Relaxed crystal structures

ZrCd2Tl (P4/mmm), relaxed in r2SCAN:
{"group": "P4/mmm", "cell": {"a": 4.369, "c": 4.548}, "sites": [["Zr", "1a", 0, 0, 0], ["Cd", "2e", 0, 0.5, 0.5], ["Tl", "1c", 0.5, 0.5, 0]]}

Zr3Tl (Pm-3n), relaxed in r2SCAN:
{"group": "Pm-3n", "cell": {"a": 5.648}, "sites": [["Tl", "2a", 0, 0, 0], ["Zr", "6c", 0.25, 0, 0.5]]}

Zr2NbTl (Fm-3m), relaxed in PBE:
{"group": "Fm-3m", "cell": {"a": 7.005}, "sites": [["Nb", "4a", 0, 0, 0], ["Tl", "4b", 0.5, 0.5, 0.5], ["Zr", "8c", 0.25, 0.25, 0.25]]}

Zr2RuCd (Fm-3m), relaxed in r2SCAN:
{"group": "Fm-3m", "cell": {"a": 6.765}, "sites": [["Ru", "4a", 0, 0, 0], ["Cd", "4b", 0.5, 0.5, 0.5], ["Zr", "8c", 0.25, 0.25, 0.25]]}

Zr2RuCd (P4/mmm), relaxed in r2SCAN:
{"group": "P4/mmm", "cell": {"a": 3.257, "c": 7.348}, "sites": [["Ru", "1a", 0, 0, 0], ["Cd", "1b", 0, 0, 0.5], ["Zr", "2h", 0.5, 0.5, 0.221]]}

Zr3Cd (I4/mmm), relaxed in r2SCAN:
{"group": "I4/mmm", "cell": {"a": 4.381, "c": 9.222}, "sites": [["Cd", "2a", 0, 0, 0], ["Zr", "2b", 0, 0, 0.5], ["Zr", "4d", 0, 0.5, 0.25]]}

ZrPd2Cd (Fm-3m), relaxed in r2SCAN:
{"group": "Fm-3m", "cell": {"a": 6.553}, "sites": [["Zr", "4a", 0, 0, 0], ["Cd", "4b", 0.5, 0.5, 0.5], ["Pd", "8c", 0.25, 0.25, 0.25]]}

Zr3Pd4Cd (Im-3m), relaxed in r2SCAN:
{"group": "Im-3m", "cell": {"a": 6.626}, "sites": [["Cd", "2a", 0, 0, 0], ["Zr", "6b", 0, 0.5, 0.5], ["Pd", "8c", 0.25, 0.25, 0.25]]}

Zr6CoCd2 (P-62m), relaxed in PBE:
{"group": "P-62m", "cell": {"a": 8.202, "c": 3.288}, "sites": [["Zr", "3g", 0.6149, 0, 0.5], ["Zr", "3f", 0.2418, 0, 0], ["Co", "1b", 0, 0, 0.5], ["Cd", "2c", "1/3", "2/3", 0]]}

Zr6CoTl2 (P-62m), relaxed in r2SCAN:
{"group": "P-62m", "cell": {"a": 8.128, "c": 3.419}, "sites": [["Zr", "3g", 0.613, 0, 0.5], ["Zr", "3f", 0.2369, 0, 0], ["Co", "1b", 0, 0, 0.5], ["Tl", "2c", "1/3", "2/3", 0]]}

Zr3Cu4Cd (P4/mmm), relaxed in r2SCAN:
{"group": "P4/mmm", "cell": {"a": 4.56, "c": 6.471}, "sites": [["Cd", "1a", 0, 0, 0], ["Zr", "1c", 0.5, 0.5, 0], ["Zr", "1b", 0, 0, 0.5], ["Zr", "1d", 0.5, 0.5, 0.5], ["Cu", "4i", 0, 0.5, 0.2427]]}

ZrPd4Cd3 (Im-3m), relaxed in r2SCAN:
{"group": "Im-3m", "cell": {"a": 6.512}, "sites": [["Zr", "2a", 0, 0, 0], ["Cd", "6b", 0, 0.5, 0.5], ["Pd", "8c", 0.25, 0.25, 0.25]]}

ZrPd3Cd2 (P-3m1), relaxed in r2SCAN:
{"group": "P-3m1", "cell": {"a": 4.633, "c": 5.627}, "sites": [["Zr", "1a", 0, 0, 0], ["Cd", "2d", "1/3", "2/3", 0.3426], ["Pd", "1b", 0, 0, 0.5], ["Pd", "2d", "1/3", "2/3", 0.8463]]}

Zr3Cd (P63/mmc), relaxed in r2SCAN:
{"group": "P6_3/mmc", "cell": {"a": 6.283, "c": 5.209}, "sites": [["Cd", "2c", "1/3", "2/3", 0.25], ["Zr", "6h", 0.8306, 0.6612, 0.25]]}

Zr3Cd (P4/mmm), relaxed in r2SCAN:
{"group": "P4/mmm", "cell": {"a": 3.174, "c": 8.975}, "sites": [["Cd", "1a", 0, 0, 0], ["Zr", "2h", 0.5, 0.5, 0.2482], ["Zr", "1b", 0, 0, 0.5]]}
